Relaxed structures: V6RuPd

In V6RuPd, every V atom was replaced by Cr or Mn. Each began in the structure of V6RuPd, and the atoms and the lattice relaxed within its symmetry.

V6RuPd (Pm-3), relaxed in PBEsol (VASP):
{"group": "Pm-3", "cell": {"a": 4.732}, "sites": [["Pd", "1b", 0.5, 0.5, 0.5], ["Ru", "1a", 0, 0, 0], ["V", "6f", 0, 0.5, 0.247]]}

Mn6RuPd (Pm-3), spin-polarized, not the ground state, unstable to distortion according to a learned potential, relaxed in PBEsol (VASP):
{"group": "Pm-3", "cell": {"a": 4.528}, "sites": [["Mn", "6f", 0, 0.5, 0.2438], ["Pd", "1b", 0.5, 0.5, 0.5], ["Ru", "1a", 0, 0, 0]]}

Mn6RuPd (Pm-3), held on the lattice of V6RuPd, spin-polarized, relaxed in r2SCAN (VASP) (doubtful):
{"group": "Pm-3", "cell": {"a": 4.766}, "sites": [["Mn", "6f", 0, 0.5, 0.249], ["Pd", "1b", 0.5, 0.5, 0.5], ["Ru", "1a", 0, 0, 0]]}

Mn6RuPd (Pm-3), held on the lattice of V6RuPd, spin-polarized, relaxed in PBEsol (VASP):
{"group": "Pm-3", "cell": {"a": 4.732}, "sites": [["Mn", "6f", 0, 0.5, 0.2484], ["Pd", "1b", 0.5, 0.5, 0.5], ["Ru", "1a", 0, 0, 0]]}
